Relaxed structures from a DFT study of the reaction Ga (adatom) + Ge (top layer) → Ga (top layer) + Ge (adatom) (an adatom's exchange into the top layer) on clean Ge(001)-2×1

They can include metastable forms and reference structures, such as a clean host or a free molecule. Learned potentials proposed many of the starting structures, and made any amorphous part.

A slab (GaGe112H32, net moment 1 μB), relaxed in r2SCAN+rVV10 with the first 64 atoms held:
145
Lattice="16.001 0 0 0 16.001 0 0 0 25" pbc="T T F"
H 2 0.829 6
H 6 0.829 6
H 10.001 0.829 6
H 14.001 0.829 6
H 2 3.171 6
H 6 3.171 6
H 10.001 3.171 6
H 14.001 3.171 6
H 2 4.829 6
H 6 4.829 6
H 10.001 4.829 6
H 14.001 4.829 6
H 2 7.171 6
H 6 7.171 6
H 10.001 7.171 6
H 14.001 7.171 6
H 2 8.83 6
H 6 8.83 6
H 10.001 8.83 6
H 14.001 8.83 6
H 2 11.172 6
H 6 11.172 6
H 10.001 11.172 6
H 14.001 11.172 6
H 2 12.83 6
H 6 12.83 6
H 10.001 12.83 6
H 14.001 12.83 6
H 2 15.172 6
H 6 15.172 6
H 10.001 15.172 6
H 14.001 15.172 6
Ge 2 2 7
Ge 6 2 7
Ge 10.001 2 7
Ge 14.001 2 7
Ge 2 6 7
Ge 6 6 7
Ge 10.001 6 7
Ge 14.001 6 7
Ge 2 10.001 7
Ge 6 10.001 7
Ge 10.001 10.001 7
Ge 14.001 10.001 7
Ge 2 14.001 7
Ge 6 14.001 7
Ge 10.001 14.001 7
Ge 14.001 14.001 7
Ge 0 2 8.414
Ge 4 2 8.414
Ge 8.001 2 8.414
Ge 12.001 2 8.414
Ge 0 6 8.414
Ge 4 6 8.414
Ge 8.001 6 8.414
Ge 12.001 6 8.414
Ge 0 10.001 8.414
Ge 4 10.001 8.414
Ge 8.001 10.001 8.414
Ge 12.001 10.001 8.414
Ge 0 14.001 8.414
Ge 4 14.001 8.414
Ge 8.001 14.001 8.414
Ge 12.001 14.001 8.414
Ge 4.063 0.001 9.823
Ge 7.985 0.003 9.827
Ge 12.059 0.002 9.828
Ge 15.986 -0.001 9.824
Ge 4.012 3.997 9.82
Ge 7.942 4 9.824
Ge 12.018 3.995 9.821
Ge 15.943 3.998 9.817
Ge 4.065 8.002 9.822
Ge 7.989 8.002 9.826
Ge 12.061 8.004 9.823
Ge 15.992 8.004 9.822
Ge 4.012 12.001 9.824
Ge 7.944 11.998 9.831
Ge 12.013 11.999 9.827
Ge 15.933 11.999 9.826
Ge 2.031 -0.001 11.142
Ge 1.97 4 11.142
Ge 9.977 3.997 11.143
Ge 2.035 8.002 11.143
Ge 10.033 8.014 11.148
Ge 1.965 11.999 11.144
Ge 10.027 0.004 11.154
Ge 9.977 11.988 11.161
Ge 6.029 0.002 11.332
Ge 5.969 3.997 11.319
Ge 13.979 3.99 11.315
Ge 6.028 8.006 11.329
Ge 14.034 8.007 11.318
Ge 5.969 12.002 11.329
Ge 13.963 11.994 11.336
Ge 14.028 15.993 11.329
Ge 1.997 2 12.531
Ge 2.004 6.001 12.531
Ge 10.01 6.003 12.505
Ge 1.993 10 12.536
Ge 1.996 14 12.532
Ge 9.996 14.001 12.534
Ge 9.987 2.012 12.556
Ge 9.978 9.986 12.574
Ge 5.99 2.006 12.793
Ge 14.005 1.994 12.783
Ge 5.989 5.993 12.77
Ge 14.025 5.997 12.751
Ge 5.996 10.007 12.795
Ge 13.985 9.991 12.802
Ge 5.995 14.003 12.79
Ge 13.992 13.996 12.796
Ge 8.102 5.974 14.039
Ge 3.906 1.872 14.128
Ge 11.921 1.86 14.126
Ge 0.085 2.128 14.125
Ge 0.088 5.872 14.118
Ge 3.917 6.132 14.125
Ge 11.95 6.134 14.067
Ge 3.909 9.872 14.127
Ge 0.078 10.127 14.129
Ge 8.082 10.131 14.131
Ge 0.082 13.868 14.127
Ge 8.083 13.88 14.124
Ge 3.908 14.13 14.127
Ge 11.901 14.12 14.132
Ge 8.068 2.119 14.161
Ge 11.898 9.87 14.167
Ge 8.987 -0.002 14.929
Ge 3.01 4.005 14.911
Ge 11.073 4.018 14.857
Ge 0.984 8 14.913
Ge 3.009 12 14.914
Ge 10.976 11.999 14.928
Ge 0.982 15.998 14.912
Ge 8.643 8.029 15.265
Ge 8.682 4.107 15.631
Ge 3.373 0 15.741
Ge 0.618 4.002 15.735
Ge 11.32 7.933 15.676
Ge 3.377 8.001 15.741
Ge 0.618 11.999 15.741
Ge 8.594 12.008 15.731
Ge 11.379 15.997 15.745
Ga 9.463 6.514 17.115

A slab (GaGe112H32, net moment 1 μB), relaxed in r2SCAN+rVV10 with the first 64 atoms held:
145
Lattice="16.001 0 0 0 16.001 0 0 0 25" pbc="T T F"
H 2 0.829 6
H 6 0.829 6
H 10.001 0.829 6
H 14.001 0.829 6
H 2 3.171 6
H 6 3.171 6
H 10.001 3.171 6
H 14.001 3.171 6
H 2 4.829 6
H 6 4.829 6
H 10.001 4.829 6
H 14.001 4.829 6
H 2 7.171 6
H 6 7.171 6
H 10.001 7.171 6
H 14.001 7.171 6
H 2 8.83 6
H 6 8.83 6
H 10.001 8.83 6
H 14.001 8.83 6
H 2 11.172 6
H 6 11.172 6
H 10.001 11.172 6
H 14.001 11.172 6
H 2 12.83 6
H 6 12.83 6
H 10.001 12.83 6
H 14.001 12.83 6
H 2 15.172 6
H 6 15.172 6
H 10.001 15.172 6
H 14.001 15.172 6
Ge 2 2 7
Ge 6 2 7
Ge 10.001 2 7
Ge 14.001 2 7
Ge 2 6 7
Ge 6 6 7
Ge 10.001 6 7
Ge 14.001 6 7
Ge 2 10.001 7
Ge 6 10.001 7
Ge 10.001 10.001 7
Ge 14.001 10.001 7
Ge 2 14.001 7
Ge 6 14.001 7
Ge 10.001 14.001 7
Ge 14.001 14.001 7
Ge 0 2 8.414
Ge 4 2 8.414
Ge 8.001 2 8.414
Ge 12.001 2 8.414
Ge 0 6 8.414
Ge 4 6 8.414
Ge 8.001 6 8.414
Ge 12.001 6 8.414
Ge 0 10.001 8.414
Ge 4 10.001 8.414
Ge 8.001 10.001 8.414
Ge 12.001 10.001 8.414
Ge 0 14.001 8.414
Ge 4 14.001 8.414
Ge 8.001 14.001 8.414
Ge 12.001 14.001 8.414
Ge 4.023 -0.001 9.826
Ge 12.018 -0.001 9.822
Ge 15.943 0 9.824
Ge 4.068 4.002 9.824
Ge 7.995 4.003 9.83
Ge 12.058 4.002 9.83
Ge 15.985 4.003 9.831
Ge 4.014 8 9.825
Ge 7.934 7.994 9.819
Ge 12.011 7.998 9.82
Ge 15.946 7.995 9.815
Ge 4.061 12.002 9.824
Ge 7.968 12.009 9.815
Ge 12.039 11.999 9.826
Ge 15.989 12.005 9.819
Ge 7.953 15.997 9.833
Ge 1.975 0.003 11.144
Ge 2.036 4.005 11.144
Ge 1.968 8.001 11.143
Ge 9.966 7.976 11.135
Ge 2.029 12.005 11.144
Ge 9.998 12.012 11.142
Ge 10.035 4.012 11.169
Ge 9.99 15.992 11.162
Ge 5.981 0 11.335
Ge 13.972 0.009 11.328
Ge 6.035 4.004 11.33
Ge 14.023 4.006 11.34
Ge 5.969 7.999 11.328
Ge 13.981 7.979 11.306
Ge 6.022 12.006 11.335
Ge 14.023 12.008 11.306
Ge 2.004 2.004 12.532
Ge 9.998 1.997 12.538
Ge 2.008 6.004 12.538
Ge 1.987 10.004 12.53
Ge 9.848 9.992 12.466
Ge 2.008 14.005 12.535
Ge 10.028 6.011 12.569
Ge 9.99 13.987 12.558
Ge 14.037 9.993 12.728
Ge 6.007 2.004 12.792
Ge 14 2.002 12.8
Ge 6.02 6.003 12.792
Ge 13.994 6.006 12.811
Ge 5.988 10 12.788
Ge 6.016 14.005 12.805
Ge 14.027 13.999 12.78
Ge 11.851 9.988 13.848
Ge 0.092 1.871 14.128
Ge 8.092 1.889 14.134
Ge 3.918 2.128 14.126
Ge 11.909 2.153 14.134
Ge 3.929 5.869 14.13
Ge 0.09 6.127 14.127
Ge 8.101 6.164 14.144
Ge 0.078 9.866 14.134
Ge 8.052 9.863 14.137
Ge 3.901 10.125 14.118
Ge 3.922 13.867 14.131
Ge 11.943 13.979 14.134
Ge 0.098 14.132 14.132
Ge 8.113 14.102 14.135
Ge 11.908 5.902 14.167
Ge 0.992 4 14.915
Ge 8.997 4.028 14.91
Ge 3.016 7.993 14.915
Ge 0.984 11.997 14.914
Ge 3.021 15.998 14.914
Ge 10.954 0.06 14.959
Ge 11.116 8.03 15.175
Ge 11.171 11.919 15.268
Ge 8.642 11.97 15.265
Ge 0.629 0.004 15.745
Ge 8.572 -0.001 15.739
Ge 3.382 3.998 15.74
Ge 0.622 7.992 15.743
Ge 3.375 11.992 15.74
Ge 11.375 4.014 15.751
Ge 8.568 8.034 15.784
Ga 11.735 9.934 16.742

A slab (GaGe112H32, net moment 1 μB), relaxed in r2SCAN+rVV10 with the first 64 atoms held:
145
Lattice="16.001 0 0 0 16.001 0 0 0 25" pbc="T T F"
H 2 0.829 6
H 6 0.829 6
H 10.001 0.829 6
H 14.001 0.829 6
H 2 3.171 6
H 6 3.171 6
H 10.001 3.171 6
H 14.001 3.171 6
H 2 4.829 6
H 6 4.829 6
H 10.001 4.829 6
H 14.001 4.829 6
H 2 7.171 6
H 6 7.171 6
H 10.001 7.171 6
H 14.001 7.171 6
H 2 8.83 6
H 6 8.83 6
H 10.001 8.83 6
H 14.001 8.83 6
H 2 11.172 6
H 6 11.172 6
H 10.001 11.172 6
H 14.001 11.172 6
H 2 12.83 6
H 6 12.83 6
H 10.001 12.83 6
H 14.001 12.83 6
H 2 15.172 6
H 6 15.172 6
H 10.001 15.172 6
H 14.001 15.172 6
Ge 2 2 7
Ge 6 2 7
Ge 10.001 2 7
Ge 14.001 2 7
Ge 2 6 7
Ge 6 6 7
Ge 10.001 6 7
Ge 14.001 6 7
Ge 2 10.001 7
Ge 6 10.001 7
Ge 10.001 10.001 7
Ge 14.001 10.001 7
Ge 2 14.001 7
Ge 6 14.001 7
Ge 10.001 14.001 7
Ge 14.001 14.001 7
Ge 0 2 8.414
Ge 4 2 8.414
Ge 8.001 2 8.414
Ge 12.001 2 8.414
Ge 0 6 8.414
Ge 4 6 8.414
Ge 8.001 6 8.414
Ge 12.001 6 8.414
Ge 0 10.001 8.414
Ge 4 10.001 8.414
Ge 8.001 10.001 8.414
Ge 12.001 10.001 8.414
Ge 0 14.001 8.414
Ge 4 14.001 8.414
Ge 8.001 14.001 8.414
Ge 12.001 14.001 8.414
Ge 4.016 0.001 9.822
Ge 15.946 0.001 9.818
Ge 4.065 4.001 9.825
Ge 7.99 3.999 9.83
Ge 12.058 4.001 9.832
Ge 15.982 4.001 9.829
Ge 4.008 7.996 9.817
Ge 7.952 8.003 9.838
Ge 12.007 8.001 9.836
Ge 15.939 7.995 9.818
Ge 4.058 12.004 9.818
Ge 7.978 12.002 9.82
Ge 12.052 12.001 9.823
Ge 15.992 12.004 9.817
Ge 7.942 15.998 9.826
Ge 12.021 15.998 9.82
Ge 1.972 0.003 11.144
Ge 9.981 0 11.143
Ge 2.033 4.003 11.142
Ge 1.966 7.996 11.141
Ge 2.031 12 11.142
Ge 10.016 11.98 11.144
Ge 10.027 4.01 11.162
Ge 9.975 7.982 11.194
Ge 5.973 0.01 11.328
Ge 13.979 0.013 11.319
Ge 6.033 4.006 11.332
Ge 14.026 4.011 11.34
Ge 5.963 7.983 11.31
Ge 13.977 7.974 11.32
Ge 6.02 12.002 11.32
Ge 14.031 11.997 11.307
Ge 2 2.003 12.531
Ge 9.995 1.991 12.535
Ge 1.999 6 12.538
Ge 2.002 9.999 12.527
Ge 2.002 14.002 12.529
Ge 9.977 13.975 12.521
Ge 10.034 5.979 12.598
Ge 10.005 10.022 12.565
Ge 5.975 9.985 12.745
Ge 14.032 9.992 12.738
Ge 6.003 2.008 12.794
Ge 14.004 2.003 12.792
Ge 6.014 6.001 12.801
Ge 13.964 5.996 12.824
Ge 5.993 14.009 12.778
Ge 14.038 14.002 12.758
Ge 0.091 1.877 14.128
Ge 8.093 1.914 14.129
Ge 3.913 2.136 14.128
Ge 11.917 2.161 14.129
Ge 3.919 5.872 14.126
Ge 0.076 6.132 14.123
Ge 0.087 9.862 14.115
Ge 8.048 9.866 14.063
Ge 11.981 9.963 14.083
Ge 3.915 10.122 14.113
Ge 3.913 13.874 14.124
Ge 11.928 14.033 14.066
Ge 0.097 14.131 14.133
Ge 8.096 14.161 14.098
Ge 11.906 5.925 14.216
Ge 8.084 6.167 14.182
Ge 3.015 0.005 14.911
Ge 10.953 0.086 14.937
Ge 0.987 4.01 14.914
Ge 9.011 4.041 14.935
Ge 3.012 7.997 14.91
Ge 0.987 11.99 14.904
Ga 10.888 7.992 15.059
Ge 8.48 11.993 15.196
Ge 11.402 11.984 15.3
Ge 0.625 0.006 15.743
Ge 8.571 0.018 15.739
Ge 3.377 4.005 15.742
Ge 11.392 4.001 15.749
Ge 0.62 7.998 15.738
Ge 3.382 11.993 15.729
Ge 8.465 8.091 15.796
Ge 9.871 11.092 16.951
